Relaxed structures from a DFT study of Y on Ga's site in GaAlAs2 (P-4m2)

They can include metastable forms and reference structures, such as a clean host or a free molecule. Learned potentials proposed many of the starting structures, and made any amorphous part.

A periodic cell (Al12As24Ga11Y), relaxed in r2SCAN:
48
Lattice="-4.0142 -8.0284 -5.6691 4.0142 -8.0284 5.6691 -8.0284 4.0142 5.6691" pbc="T T T"
Y -4.01 -8.012 -5.623
Al -1.972 -10.076 -2.785
Al -6.053 -5.977 -2.785
Al -1.967 -5.955 -2.779
As -1.989 -8.013 -1.459
As -2.005 -12.086 -1.411
As -6.009 -8.027 -1.435
As -6.009 -3.982 -1.383
As -1.984 -3.961 -1.386
Ga -3.985 -8.013 -0.034
Ga -7.992 -4.001 0.029
Ga -3.994 -4.008 0.015
As -3.987 -10.015 1.371
As -0.027 -10.022 1.371
As -8.029 -6.032 1.421
As -4.014 -6.026 1.412
As -0.026 -6.034 1.381
As -8.034 -1.986 1.43
As -4.009 -2.002 1.427
As 0.01 -13.827 1.595
As 0.004 -2.206 1.586
Al 1.964 -10.063 2.778
Al -5.983 -10.018 2.776
Al -2.01 -10.04 2.823
Al -6.019 -6.024 2.828
Al -2.013 -6.024 2.828
Al -6.018 -2.004 2.832
Al -2.038 -2.052 2.891
As -5.841 -12.045 4.104
As 1.841 -8.041 4.097
As -6.034 -8.04 4.225
As -2.049 -8.036 4.227
As -6.021 -4.016 4.234
As -6.007 0.004 4.236
As -2.047 -4.052 4.282
Ga -0.046 -8.051 5.635
Ga -8.037 -8.003 5.649
Ga -8.029 -4.009 5.648
Ga -4.038 -8.029 5.653
Ga -4.041 -4.04 5.694
Ga -0.009 -4.019 5.661
Ga -8.008 -0.022 5.661
Ga -4.002 -0.006 5.66
As 0.027 -6.049 7.048
As -4.024 -6.048 7.1
As -4.017 -2.012 7.084
Al -6.057 -1.996 8.449
Al -1.967 -6.048 8.453

A periodic cell (Al12As24Ga11Y, charge -2), relaxed in r2SCAN:
48
Lattice="-4.0142 -8.0284 -5.6691 4.0142 -8.0284 5.6691 -8.0284 4.0142 5.6691" pbc="T T T"
Al -1.991 -10.064 -2.776
Al -6.021 -6.015 -2.8
Al -1.977 -5.965 -2.77
As -1.984 -12.092 -1.428
As -6.004 -8.025 -1.414
As -2.004 -8.013 -1.445
As -5.973 -3.988 -1.412
As -1.947 -3.955 -1.402
Ga -7.983 -8.032 0.048
Ga -3.987 -7.999 0.003
Ga -0.034 -8.029 0.001
Ga -7.963 -3.991 0.017
Ga -3.96 -4.006 0.014
As -3.993 -10.014 1.353
As -0.046 -10.033 1.351
As -8.044 -6.004 1.428
As -4.03 -6.015 1.416
As -0.057 -6.031 1.356
As -8.035 -2.007 1.444
As -4.016 -2.016 1.436
As 0.021 -13.914 1.572
As 0.006 -2.121 1.569
Al 1.944 -10.066 2.764
Al -5.973 -9.998 2.773
Al -2.014 -10.02 2.82
Al -6.033 -6.036 2.837
Al -2.023 -6.047 2.832
Al 1.932 -6.007 2.765
Al -6.019 -1.991 2.853
Al -2.014 -2.016 2.879
As 1.728 -8.043 4.041
As -5.787 -12.035 4.072
As -6.015 -8.04 4.234
As -6.049 -4.019 4.241
As -2.062 -8.04 4.25
As -2.04 -4.045 4.252
As -5.98 0.008 4.254
Ga -0.065 -8.062 5.682
Ga -8.007 -8.041 5.686
Ga -4.023 -8.031 5.704
Ga -4.043 -4.039 5.68
Ga 0.008 -4.031 5.662
Ga -7.965 0.018 5.706
As 0.027 -6.055 7.053
As -4.025 -6.02 7.104
As -4.031 -2.037 7.097
Al -1.958 -6.059 8.466
Y -4.053 -4.003 11.244

A periodic cell (Al12As24Ga11Y, charge -1, atomic moments summing to 0.4 μB), relaxed in r2SCAN:
48
Lattice="-4.0142 -8.0284 -5.6691 4.0142 -8.0284 5.6691 -8.0284 4.0142 5.6691" pbc="T T T"
Al -1.981 -10.071 -2.775
Al -6.04 -5.999 -2.796
Al -1.97 -5.955 -2.77
As -1.999 -8.012 -1.455
As -1.993 -12.09 -1.412
As -6.003 -8.025 -1.429
As -6.002 -3.986 -1.4
As -1.962 -3.954 -1.387
Ga -7.992 -8.035 0.02
Ga -3.985 -8.005 -0.016
Ga -0.016 -8.024 -0.015
Ga -7.99 -3.996 0.022
Ga -3.985 -4.006 0.006
As -3.991 -10.015 1.364
As -0.035 -10.025 1.359
As -8.043 -6.017 1.423
As -4.022 -6.014 1.409
As -0.037 -6.035 1.37
As -8.04 -1.994 1.433
As -4.015 -2.018 1.433
As 0.018 -13.859 1.591
As 0.008 -2.173 1.58
Al 1.956 -10.063 2.772
Al -5.982 -10.012 2.775
Al -2.01 -10.029 2.822
Al -6.027 -6.029 2.826
Al -2.017 -6.037 2.828
Al 1.959 -6.009 2.775
Al -6.023 -1.999 2.839
Al -2.025 -2.032 2.882
As -5.835 -12.04 4.096
As 1.804 -8.041 4.076
As -6.023 -8.039 4.225
As -2.041 -8.039 4.239
As -6.037 -4.019 4.233
As -5.987 0.006 4.245
As -2.05 -4.049 4.263
Ga -0.041 -8.059 5.665
Ga -8.017 -8.021 5.666
Ga -4.026 -8.029 5.67
Y 3.995 -8.011 5.667
Ga -4.048 -4.047 5.686
Ga -0.009 -4.021 5.659
Ga -7.981 -0.006 5.682
As 0.022 -6.046 7.05
As -4.025 -6.039 7.101
As -4.023 -2.03 7.087
Al -1.967 -6.051 8.461

A periodic cell (Al24As48Ga23Y), relaxed in r2SCAN:
96
Lattice="8.0284 0 -11.3381 4.0142 12.0426 -5.6691 8.0284 4.0142 11.3381" pbc="T T T"
Al 10.032 6.016 -14.162
Al 10.017 9.995 -14.126
As 10.039 12.043 -12.767
As 14.035 12.038 -12.775
As 10.023 8.001 -12.727
Ga 8.025 4.09 -11.329
Ga 12.05 8.027 -11.328
Ga 12.038 12.045 -11.337
As 16.034 14.023 -9.952
As 12.044 6.021 -9.905
As 8.024 6.066 -9.898
As 8.053 10.028 -9.949
As 12.051 10.038 -9.915
As 8.033 2.222 -9.767
Al 6.003 2.051 -8.454
Al 10.062 2.052 -8.452
Al 6.019 6.035 -8.494
Al 10.038 6.032 -8.495
Al 6.062 10.023 -8.543
Al 14.059 10.042 -8.503
Al 10.041 10.051 -8.511
As 6.233 12.047 -7.219
As 6.009 4.05 -7.061
As 6.022 8.042 -7.086
As 14.048 8.036 -7.094
As 10.026 8.05 -7.104
As 10.1 12.05 -7.085
As 14.077 12.05 -7.09
As 10.065 4.048 -7.049
Ga 4.02 0.001 -5.674
Ga 8.034 4.024 -5.659
Ga 4.017 7.953 -5.664
Ga 8.029 8.035 -5.668
Ga 12.029 8.059 -5.693
Ga 8.112 12.045 -5.662
Ga 16.073 12.04 -5.663
Ga 12.086 12.05 -5.658
Ga 12.06 4.037 -5.636
As 4.039 2.021 -4.279
As 12.023 6.073 -4.266
As 8.028 2.01 -4.249
As 4.009 5.98 -4.229
As 8.022 6.032 -4.24
As 8.032 10.035 -4.239
As 12.049 10.042 -4.243
As 16.058 10.034 -4.241
As 12.047 14.055 -4.239
As 16.062 14.051 -4.245
As 4.019 9.821 -4.101
Al 2.049 2.028 -2.874
Al 14.017 6.056 -2.871
Al 6.024 2.01 -2.835
Al 10.035 2.008 -2.839
Al 6.021 6.019 -2.822
Al 10.03 6.032 -2.832
Al 6.046 9.988 -2.787
Al 10.042 10.035 -2.831
Al 14.051 10.04 -2.829
Al 14.054 14.052 -2.831
As 13.829 4.016 -1.572
As 2 4.009 -1.416
As 5.999 4.011 -1.417
As 9.975 4.018 -1.426
As 6.056 8.001 -1.374
As 10.04 8.03 -1.414
As 14.051 8.035 -1.415
As 10.036 12.045 -1.426
As 14.044 12.047 -1.42
Ga 4.001 4.015 0.008
Ga 7.993 4.015 0.007
Ga 11.961 4.015 -0.003
Y 16.046 4.016 0.003
Ga 8.052 8.012 0.037
Ga 12.043 8.031 0.006
Ga 8.014 12.027 -0.027
Ga 12.038 12.041 0.002
Ga 16.051 12.045 -0.001
As 4.016 2.01 1.431
As 8.036 6.008 1.446
As 12.048 6.021 1.427
As 8.034 10.039 1.424
As 12.046 10.037 1.428
As 12.047 14.05 1.426
Al 6.025 2.015 2.841
Al 6.022 6.021 2.846
Al 10.045 6.019 2.845
Al 10.036 10.039 2.837
Al 9.999 14.025 2.787
As 10.032 8.031 4.247
As 10.044 12.046 4.247
As 6.026 4.018 4.262
As 10.041 4.014 4.254
Ga 8.035 4.018 5.676
Ga 8.025 8.03 5.669
Ga 12.038 8.032 5.667
As 8.032 6.026 7.098

A periodic cell (Al12As24Ga11Y), relaxed in HSE06:
48
Lattice="-4.0142 -8.0284 -5.6691 4.0142 -8.0284 5.6691 -8.0284 4.0142 5.6691" pbc="T T T"
Y -4.011 -8.018 -5.628
Al -1.97 -10.077 -2.783
Al -6.049 -5.977 -2.783
Al -1.967 -5.958 -2.776
As -1.991 -8.017 -1.453
As -2.002 -12.086 -1.411
As -6.016 -8.027 -1.433
As -6.002 -3.981 -1.388
As -1.983 -3.963 -1.389
Ga -8.019 -8.034 -0.002
Ga -3.991 -8.01 -0.033
Ga -7.984 -3.998 0.022
Ga -3.991 -4.009 0.016
As -3.988 -10.015 1.365
As -0.027 -10.021 1.377
As -8.029 -6.025 1.419
As -4.014 -6.024 1.413
As -0.028 -6.034 1.381
As -8.033 -1.992 1.433
As -4.01 -2.001 1.424
As 0.013 -13.815 1.601
As 0.004 -2.222 1.598
Al 1.967 -10.063 2.776
Al -5.979 -10.015 2.773
Al -2.014 -10.037 2.821
Al -6.02 -6.026 2.827
Al -2.014 -6.026 2.828
Al -6.016 -2.004 2.834
Al -2.04 -2.052 2.891
As -5.821 -12.044 4.087
As 1.819 -8.039 4.083
As -6.034 -8.04 4.228
As -2.055 -8.036 4.229
As -6.025 -4.019 4.233
As -6.008 0.004 4.239
As -2.041 -4.051 4.28
Ga -0.053 -8.047 5.636
Ga -8.037 -7.996 5.654
Ga -4.039 -8.033 5.66
Ga -8.03 -4.011 5.653
Ga -4.039 -4.036 5.687
Ga -0.006 -4.024 5.663
Ga -8.011 -0.025 5.665
As 0.029 -6.051 7.054
As -4.022 -6.042 7.093
As -4.016 -2.014 7.085
Al -6.06 -1.993 8.445
Al -1.967 -6.052 8.45

A periodic cell (Al12As24Ga11Y, charge -2), relaxed in HSE06:
48
Lattice="-4.0142 -8.0284 -5.6691 4.0142 -8.0284 5.6691 -8.0284 4.0142 5.6691" pbc="T T T"
Al -1.992 -10.067 -2.774
Al -6.019 -6.023 -2.806
Al -1.977 -5.965 -2.766
As -1.987 -12.094 -1.419
As -6.002 -8.023 -1.413
As -2.013 -8.014 -1.449
As -5.989 -3.993 -1.418
As -1.943 -3.953 -1.393
Ga -3.99 -8 0.005
Ga -0.036 -8.028 -0.007
Ga -7.977 -3.99 0.012
Ga -3.97 -4.005 0.002
Ga -7.976 -8.033 0.056
As -0.043 -10.034 1.347
As -3.991 -10.015 1.363
As -8.046 -5.999 1.429
As -4.028 -6.007 1.413
As -0.054 -6.03 1.357
As -8.038 -2.006 1.439
As -4.013 -2.026 1.44
As 0.026 -13.927 1.568
As 0.011 -2.112 1.562
Al 1.944 -10.066 2.77
Al -5.978 -9.994 2.777
Al -2.009 -10.016 2.825
Al -2.024 -6.052 2.833
Al -6.032 -6.037 2.836
Al 1.937 -6.006 2.768
Al -6.021 -1.987 2.851
Al -2.007 -2.009 2.878
As 1.74 -8.041 4.045
As -5.801 -12.035 4.067
As -6.016 -8.037 4.24
As -6.049 -4.017 4.233
As -2.048 -4.045 4.244
As -2.047 -8.039 4.26
As -5.969 0.006 4.263
Ga -0.051 -8.065 5.691
Ga -8.009 -8.047 5.687
Ga -4.022 -8.027 5.702
Ga -4.047 -4.044 5.675
Ga -0.002 -4.024 5.658
Ga -7.96 0.021 5.706
As -4.026 -6.019 7.108
As 0.024 -6.047 7.052
As -4.03 -2.045 7.095
Al -1.961 -6.065 8.469
Y -4.049 -4.002 11.235

A periodic cell (Al12As24Ga11Y, charge -1, net moment 1 μB), relaxed in HSE06:
48
Lattice="-4.0142 -8.0284 -5.6691 4.0142 -8.0284 5.6691 -8.0284 4.0142 5.6691" pbc="T T T"
Al -1.979 -10.069 -2.779
Al -6.031 -6 -2.796
Al -1.972 -5.963 -2.772
As -1.995 -12.087 -1.417
As -6.009 -8.026 -1.426
As -1.998 -8.015 -1.448
As -5.997 -3.988 -1.401
As -1.967 -3.96 -1.393
Ga -7.999 -8.034 0.02
Ga -3.99 -8.006 -0.016
Ga -0.016 -8.028 -0.008
Ga -7.982 -3.994 0.019
Ga -3.984 -4.006 0.009
As -3.99 -10.018 1.363
As -0.034 -10.026 1.366
As -8.037 -6.014 1.422
As -4.02 -6.016 1.413
As -0.039 -6.033 1.37
As -8.033 -1.998 1.437
As -4.011 -2.011 1.429
As 0.021 -13.847 1.59
As 0.01 -2.187 1.587
Al 1.958 -10.064 2.772
Al -5.98 -10.011 2.774
Al -2.012 -10.03 2.823
Al -6.026 -6.027 2.829
Al -2.016 -6.035 2.83
Al 1.953 -6.007 2.772
Al -6.016 -2 2.841
Al -2.022 -2.03 2.881
As -5.815 -12.041 4.085
As 1.783 -8.04 4.061
As -6.026 -8.038 4.226
As -2.049 -8.038 4.238
As -6.037 -4.018 4.237
As -5.994 0.003 4.247
As -2.045 -4.047 4.264
Ga -0.047 -8.053 5.661
Ga -8.023 -8.011 5.666
Ga -4.03 -8.033 5.672
Y 3.989 -8.016 5.67
Ga -4.043 -4.04 5.682
Ga -0.005 -4.027 5.66
Ga -7.99 -0.008 5.682
As -4.023 -6.035 7.095
As 0.027 -6.048 7.057
As -4.024 -2.027 7.089
Al -1.966 -6.054 8.461

A periodic cell (Al12As24Ga11Y), relaxed in DD-RSH-CAM:
48
Lattice="-4.0142 -8.0284 -5.6691 4.0142 -8.0284 5.6691 -8.0284 4.0142 5.6691" pbc="T T T"
Y -4.01 -8.014 -5.619
Al -6.052 -5.977 -2.785
Al -1.969 -5.955 -2.779
As -1.987 -8.014 -1.465
As -2.008 -12.086 -1.419
As -6.012 -8.027 -1.443
As -6.006 -3.982 -1.39
As -1.986 -3.961 -1.394
Ga -8.015 -8.036 -0.004
Ga -3.986 -8.01 -0.036
Ga -7.993 -3.998 0.027
Ga -3.993 -4.01 0.019
As -3.987 -10.012 1.375
As -0.027 -10.024 1.381
As -8.029 -6.029 1.424
As -4.014 -6.028 1.422
As -0.026 -6.031 1.385
As -8.034 -1.988 1.44
As -4.009 -1.999 1.431
As 0.01 -13.824 1.599
As 0.004 -2.208 1.596
Al 1.966 -10.063 2.777
Al -5.981 -10.018 2.775
Al -2.012 -10.04 2.822
Al -6.021 -6.025 2.827
Al -2.011 -6.024 2.827
Al -6.016 -2.004 2.832
Al -9.998 -6.062 2.884
Al -2.04 -2.053 2.891
As -5.843 -12.045 4.096
As 1.843 -8.042 4.09
As -6.032 -8.04 4.218
As -2.052 -8.037 4.219
As -6.023 -4.017 4.225
As -6.004 0.004 4.229
As -2.045 -4.052 4.275
Ga -8.038 -8 5.646
Ga -0.047 -8.048 5.633
Ga -4.037 -8.031 5.657
Ga -8.028 -4.011 5.652
Ga -4.042 -4.037 5.691
Ga -0.008 -4.021 5.665
Ga -8.009 -0.019 5.659
As 0.027 -6.051 7.058
As -4.023 -6.045 7.103
As -4.017 -2.014 7.094
Al -6.059 -1.996 8.448
Al -1.969 -6.049 8.452

A periodic cell (Al12As24Ga11Y, charge -2), relaxed in DD-RSH-CAM:
48
Lattice="-4.0142 -8.0284 -5.6691 4.0142 -8.0284 5.6691 -8.0284 4.0142 5.6691" pbc="T T T"
Al -1.993 -10.067 -2.772
Al -6.021 -6.022 -2.804
Al -1.976 -5.964 -2.765
As -2.014 -8.014 -1.457
As -1.986 -12.095 -1.422
As -6 -8.023 -1.42
As -5.998 -3.992 -1.421
As -1.943 -3.952 -1.395
Ga -3.989 -8.001 0.003
Ga -0.037 -8.027 -0.009
Ga -7.984 -3.992 0.015
Ga -3.974 -4.004 -0.002
Ga -7.975 -8.032 0.052
As -0.041 -10.037 1.349
As -3.993 -10.017 1.372
As -8.045 -6.001 1.436
As -4.027 -6.006 1.415
As -0.052 -6.027 1.363
As -8.038 -2.004 1.443
As -4.011 -2.028 1.447
As 0.026 -13.942 1.57
As 0.011 -2.099 1.563
Al 1.945 -10.066 2.773
Al -5.984 -9.994 2.78
Al -2.007 -10.017 2.826
Al -2.024 -6.051 2.834
Al -6.03 -6.036 2.838
Al 1.941 -6.004 2.77
Al -6.021 -1.988 2.852
Al -2.007 -2.01 2.881
As 1.753 -8.039 4.045
As -5.807 -12.035 4.064
As -6.019 -8.036 4.236
As -6.049 -4.016 4.227
As -2.051 -4.046 4.242
As -2.043 -8.039 4.254
As -5.97 0.005 4.258
Ga -8.01 -8.056 5.687
Ga -0.046 -8.067 5.69
Ga -4.021 -8.025 5.698
Ga -4.05 -4.046 5.675
Ga -0.004 -4.023 5.656
Ga -7.961 0.027 5.706
As -4.025 -6.021 7.115
As 0.025 -6.045 7.055
As -4.03 -2.043 7.095
Al -1.962 -6.065 8.472
Y -4.044 -4.002 11.224

A periodic cell (Al12As24Ga11Y, charge -1, net moment 1 μB), relaxed in DD-RSH-CAM:
48
Lattice="-4.0142 -8.0284 -5.6691 4.0142 -8.0284 5.6691 -8.0284 4.0142 5.6691" pbc="T T T"
Al -1.979 -10.071 -2.776
Al -6.038 -5.999 -2.796
Al -1.972 -5.956 -2.77
As -1.996 -8.012 -1.461
As -1.996 -12.091 -1.42
As -6.005 -8.026 -1.437
As -6 -3.987 -1.407
As -1.964 -3.954 -1.395
Ga -7.992 -8.038 0.024
Ga -3.986 -8.002 -0.019
Ga -0.016 -8.027 -0.012
Ga -7.992 -3.993 0.02
Ga -3.985 -4.008 0.01
As -3.991 -10.012 1.368
As -0.035 -10.027 1.369
As -8.043 -6.014 1.427
As -4.022 -6.016 1.419
As -0.037 -6.032 1.374
As -8.04 -1.996 1.443
As -4.015 -2.015 1.437
As 0.018 -13.856 1.594
As 0.008 -2.175 1.59
Al 1.958 -10.063 2.772
Al -5.98 -10.012 2.775
Al -2.012 -10.03 2.821
Al -6.029 -6.03 2.826
Al -2.015 -6.037 2.828
Al 1.957 -6.01 2.774
Al -6.021 -1.998 2.839
Al -2.026 -2.033 2.882
As -5.838 -12.04 4.088
As 1.806 -8.041 4.07
As -6.02 -8.039 4.218
As -2.043 -8.039 4.231
As -6.039 -4.019 4.224
As -5.984 0.005 4.238
As -2.048 -4.049 4.257
Ga -0.041 -8.056 5.663
Ga -8.018 -8.017 5.663
Ga -4.025 -8.031 5.674
Y 3.996 -8.013 5.671
Ga -4.048 -4.044 5.683
Ga -0.008 -4.024 5.663
Ga -7.981 -0.003 5.679
As -4.025 -6.036 7.105
As 0.022 -6.048 7.06
As -4.023 -2.032 7.097
Al -1.969 -6.052 8.461
